Relaxed structures from a DFT study of MeOH adsorbed on 4H-SiC(0001), with one H on each top Si atom

They can include metastable forms and reference structures, such as a clean host or a free molecule. Learned potentials proposed many of the starting structures, and made any amorphous part.

A slab (C49H28OSi48), relaxed in r2SCAN+rVV10 with the first 36 atoms held:
126
Lattice="10.6518 0 0 -5.3259 9.2248 0 0 0 28" pbc="T T F"
H 0 0 5
H 5.326 0 5
H 2.663 1.537 5
H 7.989 1.537 5
H 0 3.075 5
H 5.326 3.075 5
H -2.663 4.612 5
H 2.663 4.612 5
H 0 6.15 5
H 5.326 6.15 5
H -2.663 7.687 5
H 2.663 7.687 5
C 0 0 6.098
C 5.326 0 6.098
C 2.663 1.537 6.098
C 7.989 1.537 6.098
C 0 3.075 6.098
C 5.326 3.075 6.098
C -2.663 4.612 6.098
C 2.663 4.612 6.098
C 0 6.15 6.098
C 5.326 6.15 6.098
C -2.663 7.687 6.098
C 2.663 7.687 6.098
Si 3.551 0 6.729
Si 8.877 0 6.729
Si 0.888 1.537 6.729
Si 6.213 1.537 6.729
Si -1.775 3.075 6.729
Si 3.551 3.075 6.729
Si 0.888 4.612 6.729
Si 6.213 4.612 6.729
Si -1.775 6.15 6.729
Si 3.551 6.15 6.729
Si -4.438 7.687 6.729
Si 0.888 7.687 6.729
C 3.551 0 8.617
C 8.877 0 8.617
C 0.888 1.537 8.617
C 6.214 1.537 8.617
C -1.775 3.075 8.617
C 3.551 3.075 8.617
C 0.888 4.612 8.617
C 6.214 4.612 8.617
C -1.775 6.15 8.617
C 3.551 6.15 8.617
C -4.438 7.687 8.617
C 0.888 7.687 8.617
Si 0 0 9.246
Si 5.326 0 9.246
Si 2.663 1.537 9.246
Si 7.989 1.537 9.246
Si 0 3.075 9.246
Si 5.326 3.075 9.246
Si -2.663 4.612 9.245
Si 2.663 4.612 9.246
Si 0 6.15 9.245
Si 5.326 6.15 9.246
Si -2.663 7.687 9.246
Si 2.663 7.687 9.246
C 0 0 11.13
C 5.326 0 11.13
C 2.663 1.537 11.13
C 7.989 1.537 11.129
C 0 3.074 11.129
C 5.326 3.075 11.13
C -2.663 4.612 11.129
C 2.663 4.612 11.129
C 0 6.15 11.129
C 5.326 6.15 11.13
C -2.663 7.687 11.129
C 2.663 7.687 11.13
Si 1.776 0 11.764
Si 7.102 0 11.765
Si -0.888 1.537 11.764
Si 4.439 1.537 11.765
Si 1.776 3.075 11.764
Si 7.101 3.074 11.764
Si -0.888 4.612 11.761
Si 4.439 4.612 11.765
Si -3.551 6.15 11.763
Si 1.776 6.15 11.763
Si -0.888 7.688 11.763
Si 4.438 7.687 11.765
C 1.776 0 13.656
C 7.102 0 13.657
C -0.887 1.537 13.657
C 4.439 1.537 13.657
C 1.776 3.075 13.656
C 7.101 3.074 13.655
C -0.888 4.612 13.653
C 4.438 4.612 13.657
C -3.551 6.15 13.655
C 1.776 6.15 13.656
C -0.888 7.687 13.655
C 4.439 7.687 13.657
Si 0.001 0 14.275
Si 5.326 0 14.274
Si 2.663 1.537 14.275
Si 7.989 1.538 14.276
Si 0.001 3.074 14.268
Si 5.326 3.075 14.275
Si -2.664 4.612 14.267
Si 2.663 4.612 14.275
Si 5.326 6.15 14.274
Si 0.001 6.15 14.265
Si -2.663 7.687 14.273
Si 2.663 7.688 14.275
H 0.001 0 15.765
H 2.662 1.537 15.765
H 7.99 1.54 15.765
H 0 3.078 15.761
H 5.328 3.075 15.765
H -2.659 4.61 15.759
H 2.659 4.613 15.765
H 0 6.147 15.758
H 5.33 6.15 15.765
H -2.661 7.686 15.763
H 2.662 7.686 15.765
H -0.001 9.221 15.765
H -0.799 4.629 17.172
H -2.639 5.906 17.916
H -1.089 6.777 18.043
O -0.947 4.688 18.12
C -1.646 5.895 18.381
H -1.771 5.958 19.461

A slab (C49H28OSi48), relaxed in r2SCAN+rVV10 with the first 36 atoms held:
126
Lattice="10.6518 0 0 -5.3259 9.2248 0 0 0 28" pbc="T T F"
H 0 0 5
H 5.326 0 5
H 2.663 1.537 5
H 7.989 1.537 5
H 0 3.075 5
H 5.326 3.075 5
H -2.663 4.612 5
H 2.663 4.612 5
H 0 6.15 5
H 5.326 6.15 5
H -2.663 7.687 5
H 2.663 7.687 5
C 0 0 6.098
C 5.326 0 6.098
C 2.663 1.537 6.098
C 7.989 1.537 6.098
C 0 3.075 6.098
C 5.326 3.075 6.098
C -2.663 4.612 6.098
C 2.663 4.612 6.098
C 0 6.15 6.098
C 5.326 6.15 6.098
C -2.663 7.687 6.098
C 2.663 7.687 6.098
Si 3.551 0 6.729
Si 8.877 0 6.729
Si 0.888 1.537 6.729
Si 6.213 1.537 6.729
Si -1.775 3.075 6.729
Si 3.551 3.075 6.729
Si 0.888 4.612 6.729
Si 6.213 4.612 6.729
Si -1.775 6.15 6.729
Si 3.551 6.15 6.729
Si -4.438 7.687 6.729
Si 0.888 7.687 6.729
C 3.551 0 8.617
C 8.877 0 8.617
C 0.888 1.537 8.617
C 6.213 1.537 8.617
C -1.775 3.075 8.617
C 3.551 3.075 8.617
C 0.888 4.612 8.617
C 6.213 4.612 8.617
C -1.775 6.15 8.617
C 3.551 6.15 8.617
C -4.438 7.687 8.617
C 0.888 7.687 8.617
Si 0 0 9.246
Si 5.326 0 9.246
Si 2.663 1.537 9.246
Si 7.989 1.537 9.246
Si 0 3.075 9.245
Si 5.326 3.075 9.246
Si -2.663 4.612 9.246
Si 2.663 4.612 9.245
Si 0 6.15 9.246
Si 5.326 6.15 9.246
Si -2.663 7.687 9.246
Si 2.663 7.687 9.246
C 0 -0.001 11.129
C 5.326 0 11.13
C 2.663 1.537 11.129
C 7.988 1.537 11.129
C 0 3.075 11.129
C 5.326 3.075 11.129
C -2.663 4.612 11.129
C 2.663 4.612 11.129
C 0 6.15 11.129
C 5.326 6.15 11.13
C -2.663 7.687 11.129
C 2.663 7.687 11.129
Si 1.775 -0.001 11.763
Si 7.101 0 11.765
Si 4.439 1.537 11.764
Si 9.764 1.537 11.762
Si 1.776 3.075 11.761
Si 7.101 3.075 11.765
Si -0.888 4.613 11.762
Si 4.439 4.612 11.764
Si -3.551 6.15 11.765
Si 1.775 6.15 11.763
Si -0.888 7.687 11.764
Si 4.438 7.687 11.765
C 1.775 -0.001 13.655
C 7.101 0 13.657
C 4.438 1.537 13.657
C 9.763 1.537 13.655
C 1.775 3.075 13.654
C 7.101 3.075 13.657
C -0.888 4.612 13.655
C 4.438 4.612 13.656
C -3.551 6.15 13.657
C 1.775 6.15 13.655
C -0.888 7.687 13.656
C 4.438 7.687 13.657
Si 0 0 14.274
Si 5.326 -0.001 14.275
Si 2.663 1.536 14.268
Si 7.988 1.538 14.274
Si -0.001 3.074 14.262
Si 5.325 3.075 14.276
Si -2.664 4.612 14.274
Si 2.663 4.613 14.271
Si 5.326 6.15 14.275
Si 0 6.15 14.272
Si -2.663 7.687 14.275
Si 2.663 7.687 14.274
H 0.002 0.005 15.764
H 5.325 -0.001 15.765
H 2.659 1.538 15.76
H 7.991 1.538 15.764
H -0.002 3.071 15.755
H 5.324 3.075 15.766
H -2.66 4.612 15.764
H 2.662 4.608 15.761
H -0.001 6.148 15.762
H 5.325 6.149 15.765
H -2.663 7.688 15.764
H 2.661 7.683 15.765
H 1.61 2.922 17.181
H 1.301 5.181 17.84
O 1.747 3.153 18.104
H -0.101 4.135 18.175
C 0.961 4.298 18.393
H 1.068 4.494 19.458

A slab (C49H28OSi48), relaxed in r2SCAN+rVV10 with the first 36 atoms held:
126
Lattice="10.6518 0 0 -5.3259 9.2248 0 0 0 28" pbc="T T F"
H 0 0 5
H 5.326 0 5
H 2.663 1.537 5
H 7.989 1.537 5
H 0 3.075 5
H 5.326 3.075 5
H -2.663 4.612 5
H 2.663 4.612 5
H 0 6.15 5
H 5.326 6.15 5
H -2.663 7.687 5
H 2.663 7.687 5
C 0 0 6.098
C 5.326 0 6.098
C 2.663 1.537 6.098
C 7.989 1.537 6.098
C 0 3.075 6.098
C 5.326 3.075 6.098
C -2.663 4.612 6.098
C 2.663 4.612 6.098
C 0 6.15 6.098
C 5.326 6.15 6.098
C -2.663 7.687 6.098
C 2.663 7.687 6.098
Si 3.551 0 6.729
Si 8.877 0 6.729
Si 0.888 1.537 6.729
Si 6.213 1.537 6.729
Si -1.775 3.075 6.729
Si 3.551 3.075 6.729
Si 0.888 4.612 6.729
Si 6.213 4.612 6.729
Si -1.775 6.15 6.729
Si 3.551 6.15 6.729
Si -4.438 7.687 6.729
Si 0.888 7.687 6.729
C 3.551 0 8.617
C 8.877 0 8.617
C 0.888 1.537 8.617
C 6.214 1.537 8.617
C -1.775 3.075 8.617
C 3.551 3.075 8.617
C 0.888 4.612 8.617
C 6.214 4.612 8.617
C -1.775 6.15 8.617
C 3.551 6.15 8.617
C -4.438 7.687 8.617
C 0.888 7.687 8.617
Si 0 0 9.246
Si 5.326 0 9.246
Si 2.663 1.537 9.245
Si 7.989 1.537 9.246
Si 0 3.075 9.245
Si 5.326 3.075 9.246
Si -2.663 4.612 9.246
Si 2.663 4.612 9.245
Si 0 6.15 9.246
Si 5.326 6.15 9.246
Si -2.663 7.687 9.246
Si 2.663 7.688 9.246
C 0 0 11.129
C 5.326 0 11.13
C 2.663 1.537 11.129
C 7.989 1.538 11.129
C 0 3.075 11.129
C 5.326 3.075 11.129
C -2.663 4.612 11.129
C 2.663 4.613 11.129
C 5.326 6.15 11.129
C 0 6.15 11.129
C -2.663 7.687 11.129
C 2.663 7.688 11.129
Si 1.776 0 11.763
Si 7.101 0 11.765
Si -0.888 1.537 11.763
Si 4.439 1.538 11.764
Si 1.776 3.075 11.762
Si 7.101 3.075 11.765
Si -0.888 4.613 11.763
Si 4.439 4.612 11.764
Si -3.55 6.15 11.765
Si 1.775 6.15 11.763
Si -0.887 7.688 11.765
Si 4.438 7.687 11.764
C 1.775 0 13.655
C 7.102 0 13.657
C -0.888 1.537 13.655
C 4.439 1.538 13.656
C 1.776 3.075 13.654
C 7.101 3.075 13.657
C -0.888 4.613 13.655
C 4.439 4.612 13.656
C -3.55 6.15 13.657
C 1.775 6.151 13.655
C -0.887 7.687 13.657
C 4.438 7.687 13.656
Si 0 -0.001 14.272
Si 5.326 0 14.275
Si 2.664 1.537 14.271
Si 7.989 1.538 14.274
Si 0 3.075 14.263
Si 5.326 3.075 14.277
Si -2.663 4.612 14.274
Si 2.663 4.614 14.267
Si 0.001 6.15 14.273
Si 5.326 6.15 14.275
Si -2.663 7.688 14.274
Si 2.663 7.688 14.274
H -0.001 0.001 15.762
H 5.326 0.001 15.765
H 2.663 1.542 15.761
H 7.992 1.538 15.764
H 0.002 3.076 15.758
H 5.324 3.074 15.766
H -2.66 4.612 15.764
H 2.66 4.616 15.759
H 0.003 6.145 15.764
H 5.326 6.151 15.765
H -2.665 7.69 15.764
H 2.663 7.686 15.764
H 1.636 3.302 17.208
H 1.332 1.026 17.792
O 1.878 3.025 18.097
C 1.098 1.887 18.43
H 0.023 2.09 18.367
H 1.34 1.628 19.459
